Relaxed structures: Cmce P(010) on Pa-3 RuTe2(110)

4 cells of P(010) on 1 of RuTe2(110), with [100] along [001]; the film is strained by +1.2% and −2.4% in the plane and +0.8% along its normal. The learned potential PET-MAD placed the film on the substrate, for up to three pairs of terminations. DFT then relaxed up to 6 Å on each side of the interface, with the rest of the substrate held and the rest of the film rigid, and the same atoms of each slab alone.

The interface (P80Ru20Te40), relaxed in r2SCAN+rVV10:
140
Lattice="6.4169 0 0 0 9.0749 0 0 0 61.44" pbc="T T F"
Te 2.891 9.025 6.85
Te 5.699 1.114 7.905
Te 0.91 3.412 7.948
Ru 3.205 2.182 8.121
Ru 3.142 6.891 8.178
Te 4.08 4.56 8.989
Te 0.74 6.814 9.022
Ru 0.025 4.544 10.236
Ru 6.405 9.067 10.232
Te 2.368 1.148 10.274
Te 4.03 7.927 10.289
Te 5.598 2.277 11.332
Te 2.407 4.547 11.356
Ru 3.208 2.269 12.501
Te 5.603 5.655 12.501
Ru 3.208 6.806 12.501
Te 0.814 7.957 12.501
Te 4.022 0 13.619
Te 0.814 2.269 13.652
Ru 0 0 14.77
Te 4.022 3.386 14.77
Ru 0 4.537 14.77
Te 2.395 5.688 14.77
Te 2.395 0 15.921
Te 5.603 6.806 15.888
Te 5.603 1.118 17.039
Ru 3.208 2.269 17.039
Te 0.814 3.42 17.039
Ru 3.208 6.806 17.039
Te 4.022 4.537 18.156
Te 0.814 6.806 18.19
Ru 0 0 19.307
Te 2.395 1.151 19.307
Ru 0 4.537 19.307
Te 4.022 7.924 19.307
Te 5.603 2.269 20.425
Te 2.395 4.537 20.458
Ru 3.208 2.269 21.576
Te 5.603 5.655 21.576
Ru 3.208 6.806 21.576
Te 0.814 7.957 21.576
Te 4.022 0 22.694
Te 0.814 2.269 22.727
Ru 6.416 4.542 23.846
Te 2.397 5.692 23.847
Ru 6.415 9.058 23.849
Te 4.024 3.403 23.852
Te 5.608 6.78 25.003
Te 2.389 9.067 24.989
Te 5.576 1.084 26.054
Ru 3.18 2.275 26.093
Te 0.777 3.434 26.088
Ru 3.214 6.81 26.103
Te 3.848 4.571 27.442
Te 0.837 6.769 27.373
Te 2.313 1.169 28.302
Te 3.985 7.96 28.309
Ru 0.056 4.443 28.41
Ru 6.394 9.065 28.483
Te 5.31 2.235 29.047
P 0.252 8.625 30.744
P 0.308 4.529 30.846
P 1.929 2.999 31.042
P 3.506 4.52 31.137
P 1.985 7.316 31.137
P 5.005 7.289 31.25
P 3.511 8.907 31.183
P 5.14 3.089 31.395
P 0.334 0.563 32.896
P 0.326 5.222 33.121
P 1.828 2.134 33.181
P 3.441 0.647 33.274
P 5.168 1.999 33.346
P 3.503 5.173 33.318
P 1.909 6.697 33.306
P 5.133 6.669 33.384
P 1.905 0.037 36.49
P 5.113 0.037 36.49
P 0.3 3.094 36.482
P 3.509 3.094 36.482
P 1.905 4.574 36.49
P 5.113 4.574 36.49
P 0.3 7.631 36.482
P 3.509 7.631 36.482
P 1.904 0.826 38.604
P 5.113 0.826 38.604
P 0.301 2.305 38.595
P 3.51 2.305 38.595
P 1.904 5.363 38.604
P 5.113 5.363 38.604
P 0.301 6.842 38.595
P 3.51 6.842 38.595
P 0.3 0.037 41.862
P 3.509 0.037 41.862
P 1.905 3.094 41.854
P 5.113 3.094 41.854
P 0.3 4.574 41.862
P 3.509 4.574 41.862
P 1.905 7.631 41.854
P 5.113 7.631 41.854
P 0.3 0.826 43.975
P 3.509 0.826 43.975
P 1.905 2.305 43.967
P 5.114 2.305 43.967
P 0.3 5.363 43.975
P 3.509 5.363 43.975
P 1.905 6.842 43.967
P 5.114 6.842 43.967
P 1.905 0.037 47.234
P 5.113 0.037 47.234
P 0.3 3.094 47.226
P 3.509 3.094 47.226
P 1.905 4.574 47.234
P 5.113 4.574 47.234
P 0.3 7.631 47.226
P 3.509 7.631 47.226
P 1.904 0.826 49.347
P 5.113 0.826 49.347
P 0.301 2.305 49.339
P 3.51 2.305 49.339
P 1.904 5.363 49.347
P 5.113 5.363 49.347
P 0.301 6.842 49.339
P 3.51 6.842 49.339
P 0.294 0.072 52.582
P 3.503 0.072 52.582
P 1.896 3.133 52.576
P 5.105 3.133 52.576
P 0.294 4.609 52.582
P 3.503 4.609 52.582
P 1.896 7.671 52.576
P 5.105 7.671 52.576
P 0.293 0.869 54.675
P 3.502 0.869 54.675
P 1.896 2.338 54.667
P 5.105 2.338 54.667
P 0.293 5.406 54.675
P 3.502 5.406 54.675
P 1.896 6.875 54.667
P 5.105 6.875 54.667

The strained slab of Cmce P(010) alone (P80), relaxed in r2SCAN+rVV10:
80
Lattice="6.4169 0 0 0 9.0749 0 0 0 38.4" pbc="T T F"
P 0.276 0.15 7.415
P 3.485 0.15 7.415
P 1.881 3.207 7.411
P 5.089 3.208 7.411
P 0.277 4.687 7.415
P 3.485 4.687 7.415
P 1.88 7.745 7.411
P 5.089 7.746 7.411
P 0.277 0.935 9.537
P 3.486 0.935 9.537
P 1.881 2.421 9.531
P 5.09 2.42 9.531
P 0.277 5.472 9.537
P 3.485 5.472 9.537
P 1.881 6.957 9.531
P 5.09 6.958 9.531
P 1.887 0.053 12.781
P 5.096 0.053 12.781
P 0.283 3.111 12.773
P 3.491 3.111 12.773
P 1.887 4.59 12.781
P 5.096 4.59 12.781
P 0.283 7.648 12.773
P 3.491 7.648 12.773
P 1.887 0.842 14.894
P 5.095 0.842 14.894
P 0.283 2.321 14.885
P 3.492 2.321 14.885
P 1.887 5.379 14.894
P 5.095 5.379 14.894
P 0.283 6.859 14.885
P 3.492 6.859 14.885
P 1.887 3.111 18.145
P 5.096 3.111 18.145
P 1.887 7.648 18.145
P 5.096 7.648 18.145
P 0.283 0.053 18.153
P 3.491 0.053 18.153
P 0.283 4.59 18.153
P 3.491 4.59 18.153
P 0.283 0.842 20.266
P 3.491 0.842 20.266
P 1.888 2.321 20.257
P 5.096 2.321 20.257
P 0.283 5.379 20.266
P 3.491 5.379 20.266
P 1.888 6.859 20.257
P 5.096 6.859 20.257
P 1.887 0.053 23.525
P 5.096 0.053 23.525
P 0.283 3.111 23.517
P 3.491 3.111 23.517
P 1.887 4.59 23.525
P 5.096 4.59 23.525
P 0.283 7.648 23.517
P 3.491 7.648 23.517
P 1.887 0.842 25.638
P 5.095 0.842 25.638
P 0.283 2.321 25.629
P 3.492 2.321 25.629
P 1.887 5.379 25.638
P 5.095 5.379 25.638
P 0.283 6.859 25.629
P 3.492 6.859 25.629
P 0.277 0.088 28.872
P 3.485 0.088 28.872
P 1.879 3.15 28.867
P 5.087 3.15 28.867
P 0.277 4.625 28.872
P 3.485 4.625 28.872
P 1.879 7.687 28.867
P 5.087 7.687 28.867
P 0.275 0.885 30.966
P 3.484 0.885 30.966
P 1.879 2.354 30.958
P 5.087 2.354 30.958
P 0.275 5.422 30.966
P 3.484 5.422 30.966
P 1.879 6.892 30.958
P 5.087 6.892 30.958
